Relaxed structures: Im-3m Li(110) on P-62m Pd2Si(10-10)

8 cells of Li(110) on 3 of Pd2Si(10-10), with [001] along [0001]; the film is strained by +0.5% and −1.3% in the plane and −0.1% along its normal. The learned potential PET-MAD placed the film on the substrate, for up to three pairs of terminations. DFT then relaxed up to 6 Å on each side of the interface, with the rest of the substrate held and the rest of the film rigid, and the same atoms of each slab alone.

The interface (Li40Pd54Si27), relaxed in r2SCAN+rVV10:
121
Lattice="3.4917 0 0 0 19.3968 0 0 0 40.32" pbc="T T F"
Pd 3.489 4.78 6.828
Pd 3.489 11.245 6.828
Pd 3.489 17.711 6.828
Si 1.745 3.169 7.088
Si 1.745 9.635 7.088
Si 1.745 16.101 7.088
Pd 1.743 0.768 7.303
Pd 1.743 7.233 7.303
Pd 1.743 13.699 7.303
Pd 3.49 2.493 8.79
Si 3.489 6.455 8.77
Pd 3.49 8.958 8.79
Si 3.489 12.921 8.77
Pd 3.49 15.424 8.79
Si 3.489 19.387 8.77
Pd 1.744 4.771 8.958
Pd 1.744 11.237 8.958
Pd 1.744 17.703 8.958
Pd 1.744 0.859 10.305
Pd 1.744 7.324 10.305
Pd 1.744 13.79 10.305
Si 1.753 3.208 10.729
Si 1.753 9.674 10.729
Si 1.753 16.139 10.729
Pd 3.491 5.247 11.097
Pd 3.491 11.713 11.097
Pd 3.491 18.179 11.097
Pd 0 1.961 12.221
Pd 0 8.427 12.221
Pd 0 14.892 12.221
Si 1.746 0 12.557
Si 1.746 6.466 12.557
Si 1.746 12.931 12.557
Pd 1.746 4.089 12.941
Pd 1.746 10.555 12.941
Pd 1.746 17.02 12.941
Pd 1.746 1.52 14.424
Si 0 3.233 14.424
Pd 0 5.777 14.424
Pd 1.746 7.986 14.424
Si 0 9.698 14.424
Pd 0 12.242 14.424
Pd 1.746 14.452 14.424
Si 0 16.164 14.424
Pd 0 18.708 14.424
Pd 1.746 4.089 15.907
Pd 1.746 10.555 15.907
Pd 1.746 17.02 15.907
Si 1.746 0 16.29
Si 1.746 6.466 16.29
Si 1.746 12.931 16.29
Pd 0 1.961 16.627
Pd 0 8.427 16.627
Pd 0 14.892 16.627
Pd 3.478 5.305 17.735
Pd 0.012 11.774 17.707
Pd 3.491 18.191 17.762
Si 1.729 3.23 18.129
Si 1.761 9.677 18.115
Si 1.754 16.183 18.136
Pd 1.76 13.828 18.543
Pd 1.739 0.865 18.556
Pd 1.735 7.351 18.581
Pd 1.775 11.254 19.846
Pd 1.708 4.819 19.892
Pd 1.751 17.727 19.938
Pd 3.469 2.548 19.969
Pd 3.49 9.015 20.037
Si 0.029 12.945 20.015
Pd 0.016 15.476 20
Si 3.487 0.001 20.085
Si 3.46 6.505 20.118
Pd 1.733 0.811 21.547
Pd 1.786 13.701 21.514
Pd 1.702 7.326 21.632
Si 1.669 3.203 21.748
Si 1.824 9.736 21.802
Si 1.763 16.091 21.781
Pd 0.067 11.375 22.013
Pd 3.417 4.806 22.052
Pd 0.017 17.705 22.138
Li 0.113 14.58 23.332
Li 3.334 2.159 23.387
Li 3.17 6.74 23.69
Li 0.22 9.304 23.748
Li 1.871 12.015 23.809
Li 1.226 19.219 23.847
Li 1.556 4.499 24.034
Li 2.105 16.781 24.21
Li 1.022 2.212 26.264
Li 0.992 7.047 26.313
Li 2.38 14.314 26.251
Li 2.422 9.48 26.361
Li 0.58 11.868 26.373
Li 2.714 19.189 26.38
Li 2.852 4.638 26.492
Li 0.662 16.744 26.559
Li 2.572 2.241 28.857
Li 0.826 4.666 28.857
Li 2.572 7.09 28.857
Li 0.826 9.515 28.857
Li 2.572 11.939 28.857
Li 0.826 14.364 28.857
Li 2.572 16.789 28.857
Li 0.826 19.213 28.857
Li 0.826 2.228 31.27
Li 2.572 4.653 31.27
Li 0.826 7.077 31.27
Li 2.572 9.502 31.27
Li 0.826 11.927 31.27
Li 2.572 14.351 31.27
Li 0.826 16.776 31.27
Li 2.572 19.2 31.27
Li 2.569 2.243 33.628
Li 0.823 4.668 33.628
Li 2.569 7.092 33.628
Li 0.823 9.517 33.628
Li 2.569 11.941 33.628
Li 0.823 14.366 33.628
Li 2.569 16.791 33.628
Li 0.823 19.215 33.628

The strained slab of Im-3m Li(110) alone (Li40), relaxed in r2SCAN+rVV10:
40
Lattice="3.4917 0 0 0 19.3968 0 0 0 23.04" pbc="T T F"
Li 2.579 2.268 6.752
Li 0.833 4.692 6.752
Li 2.579 7.117 6.752
Li 0.833 9.541 6.752
Li 2.579 11.966 6.752
Li 0.833 14.39 6.752
Li 2.579 16.815 6.752
Li 0.833 19.24 6.752
Li 0.836 2.255 9.109
Li 2.581 4.68 9.109
Li 0.836 7.104 9.109
Li 2.581 9.529 9.109
Li 0.836 11.954 9.109
Li 2.581 14.378 9.109
Li 0.836 16.803 9.109
Li 2.581 19.227 9.109
Li 2.582 2.264 11.517
Li 0.836 4.689 11.517
Li 2.582 7.113 11.517
Li 0.836 9.538 11.517
Li 2.582 11.963 11.517
Li 0.836 14.387 11.517
Li 2.582 16.812 11.517
Li 0.836 19.236 11.517
Li 0.836 2.251 13.93
Li 2.582 4.676 13.93
Li 0.836 7.1 13.93
Li 2.582 9.525 13.93
Li 0.836 11.95 13.93
Li 2.582 14.374 13.93
Li 0.836 16.799 13.93
Li 2.582 19.223 13.93
Li 2.579 2.266 16.288
Li 0.833 4.691 16.288
Li 2.579 7.115 16.288
Li 0.833 9.54 16.288
Li 2.579 11.965 16.288
Li 0.833 14.389 16.288
Li 2.579 16.814 16.288
Li 0.833 19.238 16.288

The interface (Li40Pd54Si27), relaxed in r2SCAN+rVV10:
121
Lattice="3.4917 0 0 0 19.3968 0 0 0 40.32" pbc="T T F"
Pd 1.746 1.715 6.96
Si 0.001 3.35 7.022
Pd 1.746 8.18 6.96
Si 0.001 9.816 7.022
Pd 1.746 14.646 6.96
Si 0.001 16.281 7.022
Pd 0.002 5.903 7.285
Pd 0.002 12.369 7.285
Pd 0.002 18.834 7.285
Pd 1.746 4.128 8.461
Pd 1.746 10.594 8.461
Pd 1.746 17.06 8.461
Si 1.748 0.089 8.796
Si 1.748 6.555 8.796
Si 1.748 13.021 8.796
Pd 3.491 2.016 9.21
Pd 3.491 8.481 9.21
Pd 3.491 14.947 9.21
Pd 0 5.158 10.391
Pd 0 11.624 10.391
Pd 0 18.089 10.391
Si 1.749 3.237 10.71
Si 1.749 9.702 10.71
Si 1.749 16.168 10.71
Pd 1.746 0.843 11.066
Pd 1.746 7.308 11.066
Pd 1.746 13.774 11.066
Si 0 0 12.556
Pd 0 2.544 12.556
Pd 1.746 4.753 12.556
Si 0 6.466 12.556
Pd 0 9.009 12.556
Pd 1.746 11.219 12.556
Si 0 12.931 12.556
Pd 0 15.475 12.556
Pd 1.746 17.684 12.556
Pd 1.746 0.856 14.039
Pd 1.746 7.322 14.039
Pd 1.746 13.787 14.039
Si 1.746 3.233 14.423
Si 1.746 9.698 14.423
Si 1.746 16.164 14.423
Pd 0 5.194 14.759
Pd 0 11.659 14.759
Pd 0 18.125 14.759
Pd 0 1.961 15.953
Pd 0 8.427 15.953
Pd 0 14.892 15.953
Si 1.746 0 16.289
Si 1.746 6.466 16.289
Si 1.746 12.931 16.289
Pd 1.746 4.089 16.673
Pd 1.746 10.555 16.673
Pd 1.746 17.02 16.673
Pd 1.748 1.544 18.149
Si 0.002 3.251 18.142
Pd 0 5.807 18.106
Si 3.487 9.708 18.136
Pd 3.488 12.275 18.09
Si 0.001 16.163 18.133
Pd 0.002 18.743 18.09
Pd 1.742 8 18.16
Pd 1.744 14.458 18.169
Pd 1.749 4.14 19.59
Pd 1.735 10.611 19.571
Pd 1.751 17.068 19.558
Si 1.751 0.008 20.017
Si 1.735 6.472 20.059
Si 1.749 12.946 20.082
Pd 0.003 1.966 20.333
Pd 3.485 8.437 20.342
Pd 3.482 14.924 20.353
Si 1.71 9.656 21.746
Pd 3.453 11.451 21.715
Pd 0.033 17.897 21.66
Si 1.757 3.145 21.776
Pd 0.012 4.888 21.756
Si 1.784 16.174 21.783
Pd 1.754 0.774 22.217
Pd 1.745 7.28 22.261
Pd 1.709 13.814 22.272
Li 0.027 2.226 23.499
Li 3.43 9.041 23.488
Li 0.079 15.679 23.567
Li 1.635 11.198 23.796
Li 1.857 18.093 23.753
Li 1.787 4.497 23.898
Li 0.042 6.472 23.922
Li 3.363 13.127 23.96
Li 2.266 0.929 25.771
Li 1.227 8.213 25.99
Li 2.278 15.446 26.108
Li 0.668 3.35 26.337
Li 2.846 10.614 26.327
Li 0.522 17.891 26.35
Li 1.006 12.993 26.406
Li 2.555 5.76 26.472
Li 0.802 0.917 28.741
Li 2.547 3.342 28.741
Li 0.802 5.766 28.741
Li 2.547 8.191 28.741
Li 0.802 10.616 28.741
Li 2.547 13.04 28.741
Li 0.802 15.465 28.741
Li 2.547 17.89 28.741
Li 2.548 0.904 31.154
Li 0.802 3.329 31.154
Li 2.548 5.754 31.154
Li 0.802 8.178 31.154
Li 2.548 10.603 31.154
Li 0.802 13.027 31.154
Li 2.548 15.452 31.154
Li 0.802 17.877 31.154
Li 0.799 0.919 33.512
Li 2.545 3.344 33.512
Li 0.799 5.769 33.512
Li 2.545 8.193 33.512
Li 0.799 10.618 33.512
Li 2.545 13.042 33.512
Li 0.799 15.467 33.512
Li 2.545 17.892 33.512

The interface (Li40Pd54Si27), relaxed in r2SCAN+rVV10:
121
Lattice="3.4917 0 0 0 19.3968 0 0 0 40.32" pbc="T T F"
Pd 1.741 4.073 6.746
Pd 1.741 10.538 6.746
Pd 1.741 17.004 6.746
Si 1.747 6.448 7.165
Si 1.747 12.914 7.165
Si 1.747 19.379 7.165
Pd 3.491 1.794 7.414
Pd 3.491 8.26 7.414
Pd 3.491 14.726 7.414
Pd 3.491 5.278 8.58
Pd 3.491 11.744 8.58
Pd 3.491 18.21 8.58
Si 1.752 3.245 8.882
Si 1.752 9.711 8.882
Si 1.752 16.176 8.882
Pd 1.745 0.9 9.399
Pd 1.745 7.366 9.399
Pd 1.745 13.831 9.399
Pd 1.746 4.751 10.768
Si 0 6.459 10.827
Pd 1.746 11.217 10.768
Si 0 12.924 10.827
Pd 1.746 17.683 10.768
Si 0 19.39 10.827
Pd 0 2.581 10.851
Pd 0 9.047 10.851
Pd 0 15.512 10.851
Pd 1.746 0.856 12.276
Pd 1.746 7.322 12.276
Pd 1.746 13.787 12.276
Si 1.746 3.233 12.659
Si 1.746 9.698 12.659
Si 1.746 16.164 12.659
Pd 0 5.194 12.996
Pd 0 11.659 12.996
Pd 0 18.125 12.996
Pd 0 1.961 14.189
Pd 0 8.427 14.189
Pd 0 14.892 14.189
Si 1.746 0 14.526
Si 1.746 6.466 14.526
Si 1.746 12.931 14.526
Pd 1.746 4.089 14.909
Pd 1.746 10.555 14.909
Pd 1.746 17.02 14.909
Pd 1.746 1.52 16.392
Si 0 3.233 16.392
Pd 0 5.777 16.392
Pd 1.746 7.986 16.392
Si 0 9.698 16.392
Pd 0 12.242 16.392
Pd 1.746 14.452 16.392
Si 0 16.164 16.392
Pd 0 18.708 16.392
Pd 1.752 4.1 17.845
Pd 1.738 10.544 17.862
Pd 1.749 17.005 17.882
Si 1.733 12.937 18.247
Si 1.755 19.363 18.213
Si 1.749 6.462 18.25
Pd 0.013 1.978 18.566
Pd 3.489 8.405 18.601
Pd 3.483 14.892 18.598
Pd 3.466 11.699 19.735
Pd 0.013 5.209 19.76
Pd 0.021 18.055 19.828
Si 1.774 3.294 20.086
Si 1.704 9.746 20.118
Si 1.766 16.247 20.221
Pd 1.772 0.845 20.404
Pd 1.745 7.291 20.508
Pd 1.726 13.819 20.486
Pd 0.033 2.629 21.619
Pd 3.448 9.07 21.667
Pd 0.017 15.531 21.82
Si 0.035 0.135 21.902
Si 3.434 12.984 21.913
Pd 1.788 4.842 22.036
Si 0.035 6.526 22.015
Pd 1.681 11.322 22.01
Pd 1.788 17.901 22.112
Li 1.825 1.463 23.466
Li 1.564 9.027 23.608
Li 1.583 13.624 23.694
Li 0.119 4.062 23.858
Li 3.343 11.222 23.94
Li 2.103 16.132 23.926
Li 1.962 6.453 24.133
Li 0.189 18.345 24.166
Li 0.46 1.484 26.305
Li 2.206 3.928 26.434
Li 2.644 8.781 26.374
Li 2.652 13.598 26.398
Li 0.99 11.197 26.493
Li 0.618 16.016 26.462
Li 0.552 6.341 26.58
Li 2.214 18.457 26.578
Li 2.404 1.496 28.942
Li 0.658 3.921 28.942
Li 2.404 6.345 28.942
Li 0.658 8.77 28.942
Li 2.404 11.195 28.942
Li 0.658 13.619 28.942
Li 2.404 16.044 28.942
Li 0.658 18.468 28.942
Li 0.658 1.483 31.355
Li 2.404 3.908 31.355
Li 0.658 6.332 31.355
Li 2.404 8.757 31.355
Li 0.658 11.182 31.355
Li 2.404 13.606 31.355
Li 0.658 16.031 31.355
Li 2.404 18.456 31.355
Li 2.401 1.498 33.713
Li 0.655 3.923 33.713
Li 2.401 6.348 33.713
Li 0.655 8.772 33.713
Li 2.401 11.197 33.713
Li 0.655 13.621 33.713
Li 2.401 16.046 33.713
Li 0.655 18.471 33.713
